Relaxed structures from a DFT study of these cases:
- the reaction Ru(tmm)(CO)3 → Ru(tmm)(CO)2* + CO (Ru(tmm)(CO)3 = tricarbonyl(trimethylenemethane)ruthenium) on hydroxylated monoclinic ZrO2(-111), with 4.5 bridging OH per nm²
- the reaction O-H* + Ru(tmm)(CO)3 → O-Ru(CO)3(tmm·H)* (Ru(tmm)(CO)3 = tricarbonyl(trimethylenemethane)ruthenium) on hydroxylated monoclinic ZrO2(-111), with 4.5 bridging OH per nm²
- the reaction Ru(tmm)(CO)3 → RuC7H6O3* (in which its C bonds to the surface's O; Ru(tmm)(CO)3 = tricarbonyl(trimethylenemethane)ruthenium) on hydroxylated monoclinic ZrO2(-111), with 4.5 bridging OH per nm²
- tricarbonyl(trimethylenemethane)ruthenium adsorbed on hydroxylated monoclinic ZrO2(-111), with 4.5 bridging OH per nm²

They can include metastable forms and reference structures, such as a clean host or a free molecule. Learned potentials proposed many of the starting structures, and made any amorphous part.

A slab (C7H18O81RuZr36), relaxed in r2SCAN+rVV10 with the first 45 atoms held:
143
Lattice="11.9703 0 0 -4.9808 11.1149 0 0 0 30" pbc="T T F"
H 0.136 2.003 6.001
H 6.455 5.707 6.001
H 0.808 9.414 6
H 7.439 2.71 6.131
H 1.79 6.416 6.131
H -3.862 10.115 6.135
O -0.314 2.757 6.399
O 6.005 6.461 6.4
O 0.357 10.167 6.4
O 7.946 3.331 6.665
O 2.297 7.037 6.664
O -3.355 10.739 6.665
O 10.665 0.424 7.316
O 5.014 4.129 7.315
O -0.636 7.834 7.316
O 4.15 0.677 7.63
O 8.146 0.699 7.563
Zr 9.684 2.355 7.648
O -1.501 4.382 7.631
O 2.496 4.404 7.561
Zr 4.033 6.059 7.648
O -3.154 8.109 7.562
O 4.819 8.087 7.63
Zr -1.617 9.764 7.648
Zr 3.741 2.632 8.046
Zr -1.91 6.337 8.046
Zr 4.411 10.042 8.046
Zr 6.226 0.108 8.101
Zr 0.575 3.813 8.1
Zr 6.894 7.518 8.101
O 1.75 2.014 8.175
O 8.07 5.719 8.178
O 2.42 9.424 8.178
Zr 0.501 0.4 8.405
Zr 6.821 4.106 8.405
Zr 1.17 7.811 8.405
O 5.89 2.14 8.743
O 0.24 5.845 8.743
O 6.559 9.55 8.743
O -0.659 2.231 9.026
O 5.661 5.936 9.027
O 0.01 9.641 9.027
O 8.57 3.07 9.241
O 2.919 6.775 9.241
O -2.731 10.48 9.24
O 3.798 3.015 9.987
O -1.854 6.719 9.991
O 4.467 10.421 9.989
O 6.686 0.194 10.316
O 1.033 3.903 10.317
O 7.358 7.607 10.321
O 0.242 0.313 10.545
O 6.562 4.02 10.546
O 0.911 7.726 10.546
Zr 5.563 2.03 10.844
Zr -0.093 5.739 10.85
Zr 6.232 9.44 10.845
O 4.246 0.465 11.008
O -1.406 4.169 11.014
O 4.917 7.874 11.009
Zr -0.284 2.341 11.167
Zr 6.038 6.047 11.17
Zr 0.387 9.75 11.17
Zr 8.618 3.554 11.263
Zr 2.97 7.263 11.261
Zr -2.68 10.969 11.259
O 9.741 1.723 11.416
O 4.093 5.432 11.42
O -1.559 9.139 11.421
Zr 8.425 0.158 11.586
Zr 2.774 3.866 11.581
Zr -2.869 7.567 11.595
O 1.775 1.879 11.878
O 8.097 5.579 11.887
O 2.447 9.284 11.885
O 7.3 1.99 12.111
O 1.654 5.702 12.108
O -3.996 9.405 12.117
O 4.539 2.881 12.439
O 5.21 10.289 12.443
O -1.109 6.589 12.452
O -0.228 2.829 13.194
O 6.091 6.542 13.197
O 0.452 10.256 13.194
O 8.989 3.644 13.391
O 3.349 7.37 13.396
O -2.307 11.086 13.391
O 8.097 0.047 13.692
O 2.447 3.757 13.683
O -3.209 7.457 13.7
Zr 1.525 1.785 14.019
Zr 7.845 5.48 14.021
Zr 2.197 9.19 14.023
O 0.936 7.59 14.244
O 0.271 0.179 14.26
Zr 7.766 2.082 14.33
O 6.587 3.88 14.258
Zr 2.113 5.792 14.317
Zr -3.535 9.499 14.316
Zr 4.599 3.266 14.377
Zr -1.052 6.966 14.406
Zr 5.271 10.668 14.382
O 9.839 1.511 14.801
Zr -1.351 3.535 14.784
O 4.187 5.224 14.8
Zr 4.973 7.244 14.79
O -1.466 8.946 14.762
Zr -0.678 10.971 14.775
O 5.838 1.492 14.861
O 0.2 5.185 14.851
O 6.515 8.905 14.871
O 3.321 1.774 15.115
O -2.325 5.445 15.088
O 3.993 9.171 15.121
O 0.394 2.564 15.765
O 6.721 6.269 15.764
O 1.043 9.963 15.77
O 8.651 3.137 16.033
O 2.986 6.844 16.033
O -2.633 10.56 16.033
H 0.91 3.199 16.274
H 7.252 6.896 16.269
H 1.542 10.565 16.332
H 1.903 0.199 16.439
H 8.202 3.892 16.43
H 2.546 7.608 16.426
H -0.267 8.137 16.72
H -2.656 8.654 17.247
H 0.447 6.527 17.285
C -0.376 7.232 17.312
C -1.679 6.749 17.675
C -2.681 7.754 17.854
H 8.332 7.458 18.271
H -0.872 4.98 18.638
C -1.676 5.708 18.653
H 9.349 5.366 19.057
O -0.379 10.708 19.064
C -0.626 9.604 19.236
Ru -1.04 7.742 19.382
C 0.557 7.202 20.289
O 1.515 6.847 20.801
C -2.147 7.844 20.938
O -2.839 7.884 21.848

A slab (C7H18O81RuZr36), relaxed in r2SCAN+rVV10 with the first 45 atoms held:
143
Lattice="11.9703 0 0 -4.9808 11.1149 0 0 0 30" pbc="T T F"
H 0.136 2.003 6.001
H 6.455 5.707 6.001
H 0.808 9.414 6
H 7.439 2.71 6.131
H 1.79 6.416 6.131
H -3.862 10.115 6.135
O -0.314 2.757 6.399
O 6.005 6.461 6.4
O 0.357 10.167 6.4
O 7.946 3.331 6.665
O 2.297 7.037 6.664
O -3.355 10.739 6.665
O 10.665 0.424 7.316
O 5.014 4.129 7.315
O -0.636 7.834 7.316
O 4.15 0.677 7.63
O 8.146 0.699 7.563
Zr 9.684 2.355 7.648
O -1.501 4.382 7.631
O 2.496 4.404 7.561
Zr 4.033 6.059 7.648
O -3.154 8.109 7.562
O 4.819 8.087 7.63
Zr -1.617 9.764 7.648
Zr 3.741 2.632 8.046
Zr -1.91 6.337 8.046
Zr 4.411 10.042 8.046
Zr 6.226 0.108 8.101
Zr 0.575 3.813 8.1
Zr 6.894 7.518 8.101
O 1.75 2.014 8.175
O 8.07 5.719 8.178
O 2.42 9.424 8.178
Zr 0.501 0.4 8.405
Zr 6.821 4.106 8.405
Zr 1.17 7.811 8.405
O 5.89 2.14 8.743
O 0.24 5.845 8.743
O 6.559 9.55 8.743
O -0.659 2.231 9.026
O 5.661 5.936 9.027
O 0.01 9.641 9.027
O 8.57 3.07 9.241
O 2.919 6.775 9.241
O -2.731 10.48 9.24
O 3.798 3.014 9.987
O -1.853 6.721 9.984
O 4.467 10.422 9.992
O 6.689 0.196 10.32
O 1.034 3.898 10.314
O 7.353 7.609 10.32
O 0.243 0.316 10.545
O 6.56 4.018 10.547
O 0.912 7.726 10.546
Zr 5.565 2.03 10.847
Zr -0.089 5.734 10.839
Zr 6.229 9.444 10.847
O 4.247 0.465 11.007
O -1.406 4.167 11.01
O 4.917 7.874 11.016
Zr -0.285 2.34 11.167
Zr 6.035 6.048 11.177
Zr 0.389 9.749 11.169
Zr 8.617 3.552 11.262
Zr 2.97 7.262 11.265
Zr -2.679 10.969 11.258
O 9.741 1.724 11.417
O 4.093 5.431 11.422
O -1.559 9.137 11.42
Zr 8.426 0.159 11.595
Zr 2.775 3.864 11.579
Zr -2.878 7.571 11.579
O 1.777 1.878 11.882
O 8.092 5.579 11.879
O 2.454 9.284 11.886
O 7.303 1.99 12.121
O 1.652 5.698 12.1
O -3.999 9.411 12.116
O 4.54 2.884 12.441
O -1.123 6.577 12.428
O 5.219 10.299 12.451
O -0.226 2.83 13.193
O 6.083 6.535 13.213
O 0.449 10.251 13.185
O 8.995 3.652 13.395
O 3.358 7.36 13.405
O -2.307 11.078 13.391
O 8.101 0.048 13.702
O 2.45 3.76 13.685
O -3.21 7.459 13.678
Zr 1.528 1.786 14.016
Zr 7.848 5.484 14.016
Zr 2.199 9.184 14.023
O 0.928 7.587 14.198
O 0.279 0.185 14.294
Zr 7.767 2.079 14.35
O 6.593 3.872 14.264
Zr 2.106 5.791 14.317
Zr -3.528 9.496 14.319
Zr 4.601 3.264 14.381
Zr -1.054 6.97 14.361
Zr 5.276 10.665 14.395
O 9.847 1.512 14.823
Zr -1.353 3.553 14.779
O 4.185 5.223 14.837
Zr 4.969 7.231 14.828
O -1.468 8.922 14.776
Zr -0.673 10.956 14.777
O 5.833 1.488 14.853
O 0.186 5.204 14.86
O 6.526 8.905 14.882
O 3.32 1.772 15.117
O -2.325 5.476 15.107
O 3.994 9.167 15.124
O 6.746 6.235 15.745
O 1.036 9.94 15.745
O 0.402 2.602 15.763
O 8.685 3.173 16.036
O 2.901 6.838 16.022
O -2.595 10.557 16.031
H 0.916 3.261 16.243
H 7.229 6.836 16.319
H 1.54 10.571 16.272
H 1.978 0.232 16.405
H 8.237 3.941 16.409
H 2.422 7.58 16.409
H 11.491 0.959 17.106
O 7.726 0.608 17.263
H -4.62 10.463 17.418
O 5.176 7.779 17.57
C 11.705 0.148 17.795
C 8.566 0.122 17.878
C 5.042 8.782 18.114
Ru 4.969 10.491 18.941
H 10.474 2.171 19.012
C 11.732 0.415 19.2
C 10.751 1.347 19.659
H 7.585 9.586 19.674
C 6.935 10.378 20.026
C 3.865 10.048 20.448
H 10.638 1.509 20.724
H 6.845 10.482 21.1
O 3.231 9.783 21.361

A slab (C7H18O81RuZr36), relaxed in r2SCAN+rVV10 with the first 45 atoms held:
143
Lattice="11.9703 0 0 -4.9808 11.1149 0 0 0 30" pbc="T T F"
H 0.136 2.003 6.001
H 6.455 5.707 6.001
H 0.808 9.414 6
H 7.439 2.71 6.131
H 1.79 6.416 6.131
H -3.862 10.115 6.135
O -0.314 2.757 6.399
O 6.005 6.461 6.4
O 0.357 10.167 6.4
O 7.946 3.331 6.665
O 2.297 7.037 6.664
O -3.355 10.739 6.665
O 10.665 0.424 7.316
O 5.014 4.129 7.315
O -0.636 7.834 7.316
O 4.15 0.677 7.63
O 8.146 0.699 7.563
Zr 9.684 2.355 7.648
O -1.501 4.382 7.631
O 2.496 4.404 7.561
Zr 4.033 6.059 7.648
O -3.154 8.109 7.562
O 4.819 8.087 7.63
Zr -1.617 9.764 7.648
Zr 3.741 2.632 8.046
Zr -1.91 6.337 8.046
Zr 4.411 10.042 8.046
Zr 6.226 0.108 8.101
Zr 0.575 3.813 8.1
Zr 6.894 7.518 8.101
O 1.75 2.014 8.175
O 8.07 5.719 8.178
O 2.42 9.424 8.178
Zr 0.501 0.4 8.405
Zr 6.821 4.106 8.405
Zr 1.17 7.811 8.405
O 5.89 2.14 8.743
O 0.24 5.845 8.743
O 6.559 9.55 8.743
O -0.659 2.231 9.026
O 5.661 5.936 9.027
O 0.01 9.641 9.027
O 8.57 3.07 9.241
O 2.919 6.775 9.241
O -2.731 10.48 9.24
O 3.799 3.014 9.987
O -1.855 6.719 9.992
O 4.468 10.421 9.989
O 6.686 0.196 10.317
O 1.032 3.902 10.317
O 7.358 7.606 10.321
O 0.242 0.313 10.546
O 6.562 4.021 10.546
O 0.91 7.726 10.546
Zr 5.563 2.03 10.844
Zr 6.234 9.439 10.845
Zr -0.096 5.74 10.852
O 4.246 0.465 11.007
O -1.406 4.169 11.014
O 4.918 7.873 11.01
Zr -0.282 2.34 11.166
Zr 6.039 6.046 11.171
Zr 0.386 9.75 11.17
Zr 8.618 3.557 11.262
Zr 2.971 7.263 11.258
Zr -2.681 10.967 11.261
O 9.74 1.725 11.416
O 4.094 5.431 11.421
O -1.559 9.138 11.42
Zr 8.426 0.16 11.584
Zr 2.775 3.862 11.578
Zr -2.869 7.567 11.598
O 1.777 1.877 11.878
O 8.095 5.581 11.891
O 2.447 9.284 11.882
O 7.301 1.994 12.112
O 1.655 5.701 12.106
O -3.996 9.403 12.118
O 4.541 2.879 12.441
O 5.21 10.29 12.441
O -1.112 6.59 12.457
O -0.228 2.821 13.189
O 6.089 6.54 13.2
O 0.447 10.256 13.192
O 8.991 3.657 13.393
O 3.349 7.365 13.392
O -2.308 11.083 13.394
O 8.094 0.048 13.689
O 2.451 3.753 13.681
O -3.21 7.455 13.707
Zr 1.524 1.784 14.022
Zr 7.848 5.483 14.029
Zr 2.194 9.192 14.017
O 0.936 7.588 14.239
O 0.269 0.178 14.262
Zr 7.762 2.084 14.327
O 6.583 3.885 14.257
Zr 2.106 5.788 14.303
Zr -3.536 9.499 14.326
Zr 4.597 3.263 14.379
Zr -1.051 6.971 14.415
Zr 5.27 10.67 14.379
O 9.835 1.513 14.793
Zr -1.351 3.536 14.776
O 0.196 5.172 14.807
O 4.175 5.222 14.824
Zr 4.969 7.247 14.783
O -1.464 8.944 14.766
Zr -0.682 10.956 14.783
O 5.84 1.495 14.87
O 6.51 8.901 14.871
O 3.321 1.768 15.123
O -2.326 5.455 15.121
O 3.991 9.172 15.115
O 0.39 2.568 15.755
O 6.708 6.269 15.77
O 1.062 9.97 15.761
O 8.643 3.136 16.027
O 2.964 6.865 16.033
O -2.649 10.548 16.034
H 0.873 3.211 16.291
H 7.219 6.911 16.275
H 1.572 10.602 16.279
H 1.871 0.186 16.423
H 8.189 3.887 16.427
H 2.499 7.637 16.378
O -0.417 6.975 17
H 2.865 4.666 17.064
H 2.465 2.975 17.709
C 0.019 6.161 17.689
C 2.5 4.047 17.877
H 2.992 6.556 18.542
O 10.714 2.589 18.606
C -0.54 3.473 18.693
Ru 0.704 4.918 18.958
C 2.735 4.517 19.207
C 2.662 5.935 19.365
H 2.044 2.676 20.12
C 2.124 3.748 20.244
C -0.239 5.699 20.42
H 2.731 6.354 20.362
H 2.176 4.109 21.264
O -0.764 6.162 21.324

A slab (C7H18O81RuZr36), relaxed in r2SCAN+rVV10 with the first 45 atoms held:
143
Lattice="11.9703 0 0 -4.9808 11.1149 0 0 0 30" pbc="T T F"
H 0.136 2.003 6.001
H 6.455 5.707 6.001
H 0.808 9.414 6
H 7.439 2.71 6.131
H 1.79 6.416 6.131
H -3.862 10.115 6.135
O -0.314 2.757 6.399
O 6.005 6.461 6.4
O 0.357 10.167 6.4
O 7.946 3.331 6.665
O 2.297 7.037 6.664
O -3.355 10.739 6.665
O 10.665 0.424 7.316
O 5.014 4.129 7.315
O -0.636 7.834 7.316
O 4.15 0.677 7.63
O 8.146 0.699 7.563
Zr 9.684 2.355 7.648
O -1.501 4.382 7.631
O 2.496 4.404 7.561
Zr 4.033 6.059 7.648
O -3.154 8.109 7.562
O 4.819 8.087 7.63
Zr -1.617 9.764 7.648
Zr 3.741 2.632 8.046
Zr -1.91 6.337 8.046
Zr 4.411 10.042 8.046
Zr 6.226 0.108 8.101
Zr 0.575 3.813 8.1
Zr 6.894 7.518 8.101
O 1.75 2.014 8.175
O 8.07 5.719 8.178
O 2.42 9.424 8.178
Zr 0.501 0.4 8.405
Zr 6.821 4.106 8.405
Zr 1.17 7.811 8.405
O 5.89 2.14 8.743
O 0.24 5.845 8.743
O 6.559 9.55 8.743
O -0.659 2.231 9.026
O 5.661 5.936 9.027
O 0.01 9.641 9.027
O 8.57 3.07 9.241
O 2.919 6.775 9.241
O -2.731 10.48 9.24
O 3.793 3.02 9.983
O -1.855 6.707 9.993
O 4.478 10.433 9.985
O 6.678 0.189 10.309
O 1.031 3.904 10.317
O 7.358 7.603 10.324
O 0.241 0.314 10.543
O 6.566 4.025 10.545
O 0.911 7.722 10.546
Zr 5.545 2.039 10.85
Zr -0.088 5.737 10.849
Zr 6.232 9.44 10.856
O 4.246 0.462 11.023
O -1.403 4.166 11.033
O 4.913 7.883 10.999
Zr -0.271 2.337 11.156
Zr 6.04 6.044 11.172
Zr 0.388 9.746 11.165
Zr 8.623 3.554 11.272
Zr 2.971 7.266 11.255
Zr -2.682 10.962 11.256
O 9.754 1.729 11.442
O 4.091 5.444 11.414
O -1.566 9.131 11.402
Zr 8.428 0.152 11.559
Zr 2.785 3.869 11.593
Zr -2.874 7.567 11.594
O 1.783 1.875 11.869
O 8.108 5.567 11.897
O 2.454 9.292 11.873
O 7.306 1.986 12.07
O 1.654 5.702 12.119
O -3.999 9.404 12.116
O 4.525 2.905 12.435
O -1.104 6.593 12.455
O 5.21 10.304 12.455
O -0.201 2.846 13.192
O 6.094 6.58 13.176
O 0.431 10.171 13.189
O 3.331 7.387 13.391
O -2.307 11.066 13.39
O 8.985 3.625 13.472
O 8.11 0.064 13.666
O 2.449 3.751 13.7
O -3.213 7.455 13.698
Zr 1.57 1.769 14.018
Zr 7.831 5.486 14.027
Zr 2.179 9.187 14.018
O 6.577 3.877 14.146
O 0.243 0.202 14.221
Zr 7.693 2.045 14.257
Zr 2.135 5.802 14.325
O 0.936 7.582 14.301
Zr -3.56 9.497 14.33
Zr 4.594 3.269 14.415
Zr -1.066 6.961 14.399
Zr 5.248 10.737 14.397
O 5.75 1.418 14.601
Zr -1.236 3.56 14.76
O 4.184 5.254 14.759
Zr 4.971 7.294 14.768
O -1.478 8.914 14.801
Zr -0.69 10.951 14.77
O 0.199 5.193 14.852
O 6.482 8.95 14.859
O 9.74 1.617 14.963
O 3.316 1.761 15.147
O -2.342 5.421 15.113
O 3.984 9.216 15.105
O 0.462 2.52 15.72
O 6.674 6.288 15.715
O 1.068 10.01 15.757
O 3.036 6.866 16.035
O -2.684 10.555 16.012
H 1.59 10.607 16.304
H 1.845 0.186 16.422
O 7.567 2.551 16.36
H 0.912 3.029 16.399
H 7.16 6.812 16.361
H 2.581 7.611 16.443
O 5.64 3.509 16.788
C 6.959 3.297 17.152
O -1.612 3.696 17.252
H 5.294 4.193 17.379
C 9.439 3.859 17.954
O 7.579 7.032 18.417
C 7.649 5.888 18.564
Ru 7.819 4.035 18.852
H 7.004 1.362 19.481
H 5.278 3.064 19.793
C 7.73 2.05 19.898
H 8.703 1.634 20.127
C 6.033 3.736 20.184
C 7.258 3.163 20.664
H 5.663 4.635 20.663
C 8.254 4.091 21.085
H 9.239 3.723 21.34
H 7.943 5.009 21.569

A slab (C7H18O81RuZr36), relaxed in r2SCAN+rVV10 with the first 45 atoms held:
143
Lattice="11.9703 0 0 -4.9808 11.1149 0 0 0 30" pbc="T T F"
H 0.136 2.003 6.001
H 6.455 5.707 6.001
H 0.808 9.414 6
H 7.439 2.71 6.131
H 1.79 6.416 6.131
H -3.862 10.115 6.135
O -0.314 2.757 6.399
O 6.005 6.461 6.4
O 0.357 10.167 6.4
O 7.946 3.331 6.665
O 2.297 7.037 6.664
O -3.355 10.739 6.665
O 10.665 0.424 7.316
O 5.014 4.129 7.315
O -0.636 7.834 7.316
O 4.15 0.677 7.63
O 8.146 0.699 7.563
Zr 9.684 2.355 7.648
O -1.501 4.382 7.631
O 2.496 4.404 7.561
Zr 4.033 6.059 7.648
O -3.154 8.109 7.562
O 4.819 8.087 7.63
Zr -1.617 9.764 7.648
Zr 3.741 2.632 8.046
Zr -1.91 6.337 8.046
Zr 4.411 10.042 8.046
Zr 6.226 0.108 8.101
Zr 0.575 3.813 8.1
Zr 6.894 7.518 8.101
O 1.75 2.014 8.175
O 8.07 5.719 8.178
O 2.42 9.424 8.178
Zr 0.501 0.4 8.405
Zr 6.821 4.106 8.405
Zr 1.17 7.811 8.405
O 5.89 2.14 8.743
O 0.24 5.845 8.743
O 6.559 9.55 8.743
O -0.659 2.231 9.026
O 5.661 5.936 9.027
O 0.01 9.641 9.027
O 8.57 3.07 9.241
O 2.919 6.775 9.241
O -2.731 10.48 9.24
O 3.797 3.016 9.984
O -1.853 6.717 9.992
O 4.468 10.423 9.988
O 6.684 0.193 10.314
O 1.033 3.904 10.319
O 7.358 7.606 10.32
O 0.24 0.312 10.547
O 6.562 4.021 10.546
O 0.912 7.726 10.545
Zr 5.561 2.029 10.839
Zr -0.091 5.739 10.847
Zr 6.234 9.44 10.848
O 4.244 0.462 11.01
O -1.403 4.169 11.016
O 4.916 7.875 11.007
Zr -0.285 2.343 11.177
Zr 6.04 6.044 11.17
Zr 0.385 9.75 11.167
Zr 8.62 3.557 11.266
Zr 2.972 7.264 11.258
Zr -2.684 10.962 11.262
O 9.743 1.726 11.422
O 4.091 5.432 11.42
O -1.56 9.134 11.416
Zr 8.426 0.16 11.58
Zr 2.772 3.866 11.578
Zr -2.875 7.569 11.594
O 1.772 1.874 11.878
O 8.104 5.579 11.886
O 2.447 9.288 11.882
O 7.302 1.993 12.1
O 1.651 5.706 12.116
O -3.998 9.4 12.121
O 4.527 2.871 12.428
O 5.209 10.294 12.442
O -1.101 6.595 12.451
O -0.236 2.83 13.212
O 6.099 6.547 13.185
O 0.443 10.24 13.194
O 9.008 3.655 13.405
O 3.343 7.373 13.392
O -2.306 11.061 13.395
O 8.101 0.056 13.686
O 2.44 3.754 13.678
O -3.2 7.458 13.702
Zr 1.529 1.778 14.015
Zr 7.849 5.478 14.023
Zr 2.197 9.196 14.016
O 6.577 3.882 14.196
O 0.273 0.167 14.263
Zr 7.755 2.086 14.317
Zr 2.123 5.791 14.318
O 0.948 7.595 14.295
Zr -3.534 9.489 14.349
Zr 4.596 3.265 14.36
Zr -1.044 6.96 14.395
Zr 5.271 10.674 14.381
O 9.835 1.518 14.838
Zr -1.35 3.525 14.828
O 4.182 5.217 14.776
Zr 4.977 7.251 14.777
O -1.454 8.922 14.823
Zr -0.683 10.964 14.779
O 5.836 1.499 14.86
O 0.206 5.199 14.882
O 6.503 8.898 14.853
O 3.325 1.771 15.107
O -2.325 5.462 15.123
O 3.989 9.182 15.118
O 0.428 2.528 15.743
O 6.686 6.235 15.745
O 1.072 10.012 15.764
O 8.546 3.133 16.022
O 3.055 6.851 16.033
O -2.617 10.583 16.035
H 1.586 10.671 16.244
H 0.911 3.13 16.317
H 7.19 6.867 16.271
H 1.915 0.237 16.407
H 8.065 3.875 16.408
H 2.648 7.642 16.405
H 0.174 8.377 17.11
O -3.579 8.024 17.271
H 1.017 6.763 17.398
O -1.144 4.07 17.553
C 0.393 7.559 17.787
C -2.742 7.531 17.884
C -1.282 5.071 18.101
Ru -1.355 6.774 18.937
H -0.829 9.569 19.035
C 0.429 7.811 19.196
H 1.264 5.861 19.643
C -0.55 8.738 19.67
C 0.616 6.649 20.007
C -2.449 6.324 20.45
H -0.658 8.887 20.737
H 0.532 6.741 21.083
O 8.897 6.058 21.369

A slab (C7H18O81RuZr36), relaxed in r2SCAN+rVV10 with the first 45 atoms held:
143
Lattice="11.9703 0 0 -4.9808 11.1149 0 0 0 30" pbc="T T F"
H 0.136 2.003 6.001
H 6.455 5.707 6.001
H 0.808 9.414 6
H 7.439 2.71 6.131
H 1.79 6.416 6.131
H -3.862 10.115 6.135
O -0.314 2.757 6.399
O 6.005 6.461 6.4
O 0.357 10.167 6.4
O 7.946 3.331 6.665
O 2.297 7.037 6.664
O -3.355 10.739 6.665
O 10.665 0.424 7.316
O 5.014 4.129 7.315
O -0.636 7.834 7.316
O 4.15 0.677 7.63
O 8.146 0.699 7.563
Zr 9.684 2.355 7.648
O -1.501 4.382 7.631
O 2.496 4.404 7.561
Zr 4.033 6.059 7.648
O -3.154 8.109 7.562
O 4.819 8.087 7.63
Zr -1.617 9.764 7.648
Zr 3.741 2.632 8.046
Zr -1.91 6.337 8.046
Zr 4.411 10.042 8.046
Zr 6.226 0.108 8.101
Zr 0.575 3.813 8.1
Zr 6.894 7.518 8.101
O 1.75 2.014 8.175
O 8.07 5.719 8.178
O 2.42 9.424 8.178
Zr 0.501 0.4 8.405
Zr 6.821 4.106 8.405
Zr 1.17 7.811 8.405
O 5.89 2.14 8.743
O 0.24 5.845 8.743
O 6.559 9.55 8.743
O -0.659 2.231 9.026
O 5.661 5.936 9.027
O 0.01 9.641 9.027
O 8.57 3.07 9.241
O 2.919 6.775 9.241
O -2.731 10.48 9.24
O 3.797 3.011 9.988
O -1.855 6.719 9.989
O 4.467 10.418 9.99
O 6.685 0.193 10.318
O 1.033 3.901 10.316
O 7.358 7.609 10.322
O 0.243 0.314 10.545
O 6.561 4.019 10.546
O 0.911 7.725 10.546
Zr 5.563 2.03 10.846
Zr -0.093 5.738 10.849
Zr 6.233 9.439 10.844
O 4.246 0.465 11.015
O -1.407 4.169 11.015
O 4.917 7.874 11.016
Zr -0.283 2.341 11.165
Zr 6.038 6.045 11.171
Zr 0.387 9.748 11.169
Zr 8.617 3.552 11.263
Zr 2.969 7.259 11.262
Zr -2.681 10.97 11.261
O 9.741 1.723 11.414
O 4.093 5.429 11.416
O -1.562 9.141 11.42
Zr 8.424 0.158 11.587
Zr 2.775 3.864 11.583
Zr -2.871 7.569 11.594
O 1.774 1.877 11.883
O 8.096 5.577 11.887
O 2.449 9.281 11.886
O 7.3 1.988 12.114
O 1.654 5.698 12.108
O -4 9.411 12.125
O 4.542 2.883 12.442
O -1.113 6.594 12.444
O 5.223 10.302 12.441
O -0.224 2.825 13.187
O 6.087 6.533 13.197
O 0.452 10.247 13.192
O 8.99 3.639 13.393
O 3.342 7.361 13.398
O -2.328 11.088 13.399
O 8.099 0.042 13.69
O 2.446 3.751 13.686
O -3.216 7.457 13.696
Zr 1.524 1.797 14.028
Zr 7.838 5.479 14.022
Zr 2.194 9.181 14.022
Zr 7.773 2.076 14.339
O 6.591 3.873 14.269
Zr 2.107 5.781 14.327
O 0.936 7.581 14.258
Zr -3.528 9.498 14.323
O 0.279 0.178 14.356
Zr 4.602 3.261 14.383
Zr -1.059 6.963 14.397
Zr 5.268 10.654 14.382
O -1.466 8.943 14.741
O 9.841 1.493 14.827
Zr -1.347 3.557 14.772
O 0.175 5.167 14.784
O 4.188 5.218 14.796
Zr 4.968 7.236 14.792
Zr -0.672 10.968 14.775
O 5.847 1.485 14.867
O 6.512 8.893 14.865
O 3.329 1.761 15.108
O -2.339 5.458 15.093
O 3.989 9.165 15.122
O 0.345 2.572 15.776
O 6.715 6.265 15.766
O 1.043 9.957 15.77
O 8.665 3.141 16.036
O 2.989 6.837 16.034
O -2.568 10.545 16.057
H 0.01 1.795 16.236
H 7.247 6.89 16.273
H 1.541 10.557 16.335
H 8.218 3.899 16.431
H 2.548 7.598 16.429
H 2.025 0.206 16.475
H -0.256 8.113 16.71
H 0.452 6.482 17.23
C -0.362 7.195 17.283
H -2.627 8.638 17.287
C -1.663 6.717 17.661
C -2.651 7.728 17.878
H 8.367 7.433 18.306
H -0.853 4.92 18.563
C -1.649 5.653 18.614
H 9.381 5.312 19.03
O -0.291 10.631 19.116
C -0.549 9.526 19.267
Ru -0.981 7.665 19.376
C 0.625 7.087 20.242
O 1.591 6.714 20.726
C -2.054 7.74 20.957
O -2.727 7.768 21.881
